Relaxed structures: P4/nmm SrTiN2(001) on F-43m GaAs(110)

3 cells of SrTiN2(001) on 2 of GaAs(110), with [100] along [1-10]; the film is strained by +3.0% and −2.9% in the plane and +0.2% along its normal. The learned potential PET-MAD placed the film on the substrate, for up to three pairs of terminations. DFT then relaxed up to 6 Å on each side of the interface, with the rest of the substrate held and the rest of the film rigid, and the same atoms of each slab alone.

The interface (24 As, 24 Ga, 36 N, 18 Sr and 18 Ti atoms), relaxed in r2SCAN+rVV10:
120
Lattice="3.9949 0 0 0 11.2994 0 0 0 60.48" pbc="T T F"
As 3.987 1.229 7.153
As 3.987 6.878 7.153
Ga 1.99 2.421 7.822
Ga 1.99 8.071 7.822
Ga 3.994 0.015 9.306
Ga 3.994 5.665 9.306
As 1.995 4.246 9.406
As 1.995 9.896 9.406
As 3.994 1.387 11.372
Ga 1.997 2.811 11.403
As 3.994 7.037 11.372
Ga 1.997 8.46 11.403
Ga 0 0 13.385
As 1.998 4.237 13.385
Ga 0 5.65 13.385
As 1.998 9.887 13.385
As 0 1.412 15.383
Ga 1.998 2.825 15.383
As 0 7.062 15.383
Ga 1.998 8.475 15.383
Ga 0 0 17.38
As 1.998 4.237 17.38
Ga 0 5.65 17.38
As 1.998 9.887 17.38
As 0 1.412 19.378
Ga 1.998 2.825 19.378
As 0 7.062 19.378
Ga 1.998 8.475 19.378
Ga 0 0 21.375
As 1.998 4.237 21.375
Ga 0 5.65 21.375
As 1.998 9.887 21.375
As 0 1.412 23.372
Ga 1.998 2.825 23.372
As 0 7.062 23.372
Ga 1.998 8.475 23.372
As 1.995 4.319 25.325
Ga 3.992 11.261 25.328
As 1.995 9.842 25.394
Ga 3.992 5.74 25.497
As 3.99 1.518 27.251
Ga 1.992 2.934 27.296
Ga 1.993 8.342 27.363
As 3.99 6.955 27.685
Ga 3.988 11.027 28.804
As 1.988 4.016 29.438
As 1.991 9.825 29.392
Ga 3.985 5.218 30.105
Sr 1.985 7.652 31.871
N 3.983 5.642 32.011
Sr 1.985 11.217 32.165
Sr 1.985 3.513 32.307
N 3.982 1.728 32.429
N 3.983 9.313 32.408
Ti 3.982 5.623 33.956
Ti 3.982 1.783 34.204
Ti 3.982 9.3 34.177
N 1.985 5.576 34.453
N 1.984 1.838 34.761
N 3.982 3.781 34.841
N 1.984 9.296 34.751
N 3.982 7.366 34.921
N 3.982 11.204 34.957
Ti 1.984 3.729 35.436
Ti 1.984 7.419 35.43
Ti 1.984 11.206 35.47
N 1.984 3.685 37.267
N 1.984 7.452 37.267
N 1.984 11.218 37.267
Sr 3.982 1.803 37.379
Sr 3.982 5.569 37.379
Sr 3.982 9.336 37.379
Sr 1.985 3.686 39.87
Sr 1.985 7.453 39.87
Sr 1.985 11.219 39.87
N 3.982 1.802 39.98
N 3.982 5.569 39.98
N 3.982 9.335 39.98
Ti 3.982 1.802 41.808
Ti 3.982 5.569 41.808
Ti 3.982 9.335 41.808
N 1.984 1.802 42.352
N 1.984 5.568 42.352
N 1.984 9.335 42.352
N 3.982 3.685 42.6
N 3.982 7.451 42.6
N 3.982 11.218 42.6
Ti 1.984 3.686 43.144
Ti 1.984 7.452 43.144
Ti 1.984 11.219 43.144
N 1.984 3.685 44.972
N 1.984 7.452 44.972
N 1.984 11.218 44.972
Sr 3.982 1.803 45.083
Sr 3.982 5.569 45.083
Sr 3.982 9.336 45.083
Sr 1.985 3.686 47.574
Sr 1.985 7.453 47.574
Sr 1.985 11.219 47.574
N 3.982 1.802 47.685
N 3.982 5.569 47.685
N 3.982 9.335 47.685
Ti 3.982 1.804 49.512
Ti 3.982 5.57 49.512
Ti 3.982 9.337 49.512
N 1.982 1.804 50.017
N 1.982 5.571 50.017
N 1.982 9.337 50.017
N 3.979 3.686 50.321
N 3.979 7.452 50.321
N 3.979 11.219 50.321
Ti 1.987 3.689 50.83
Ti 1.987 7.455 50.83
Ti 1.987 11.222 50.83
N 1.986 3.686 52.645
N 1.986 7.453 52.645
N 1.986 11.219 52.645
Sr 3.987 1.808 52.801
Sr 3.987 5.574 52.801
Sr 3.987 9.341 52.801

The strained slab of P4/nmm SrTiN2(001) alone (36 N, 18 Sr and 18 Ti atoms), relaxed in r2SCAN+rVV10:
72
Lattice="3.9949 0 0 0 11.2994 0 0 0 34.56" pbc="T T F"
Sr 1.967 0.068 6.984
Sr 1.967 3.835 6.984
Sr 1.967 7.601 6.984
N 3.963 1.951 7.106
N 3.963 5.717 7.106
N 3.963 9.484 7.106
Ti 3.963 1.951 8.918
Ti 3.963 5.717 8.918
Ti 3.963 9.484 8.918
N 1.966 1.951 9.458
N 1.966 5.717 9.458
N 1.966 9.484 9.458
N 3.963 0.068 9.708
N 3.963 3.834 9.708
N 3.963 7.601 9.708
Ti 1.966 0.068 10.251
Ti 1.966 3.834 10.251
Ti 1.966 7.601 10.251
N 1.966 0.068 12.071
N 1.966 3.834 12.071
N 1.966 7.601 12.071
Sr 3.964 1.952 12.183
Sr 3.964 5.718 12.183
Sr 3.964 9.485 12.183
Sr 1.966 0.069 14.674
Sr 1.966 3.835 14.674
Sr 1.966 7.601 14.674
N 3.964 1.951 14.784
N 3.964 5.718 14.784
N 3.964 9.484 14.784
Ti 3.963 1.951 16.613
Ti 3.963 5.718 16.613
Ti 3.963 9.484 16.613
N 1.966 1.951 17.156
N 1.966 5.717 17.156
N 1.966 9.483 17.156
N 3.963 0.067 17.404
N 3.963 3.834 17.404
N 3.963 7.6 17.404
Ti 1.966 0.068 17.948
Ti 1.966 3.834 17.948
Ti 1.966 7.601 17.948
N 1.966 0.068 19.776
N 1.966 3.834 19.776
N 1.966 7.601 19.776
Sr 3.964 1.952 19.887
Sr 3.964 5.718 19.887
Sr 3.964 9.485 19.887
Sr 1.966 0.069 22.378
Sr 1.966 3.835 22.378
Sr 1.966 7.601 22.378
N 3.964 1.951 22.489
N 3.964 5.718 22.489
N 3.964 9.484 22.489
Ti 3.964 1.952 24.316
Ti 3.964 5.719 24.316
Ti 3.964 9.486 24.316
N 1.963 1.953 24.822
N 1.963 5.72 24.822
N 1.963 9.486 24.822
N 3.961 0.068 25.125
N 3.961 3.835 25.125
N 3.961 7.601 25.125
Ti 1.968 0.071 25.634
Ti 1.968 3.838 25.634
Ti 1.968 7.604 25.634
N 1.967 0.069 27.449
N 1.967 3.835 27.449
N 1.967 7.602 27.449
Sr 3.968 1.957 27.605
Sr 3.968 5.723 27.605
Sr 3.968 9.49 27.605
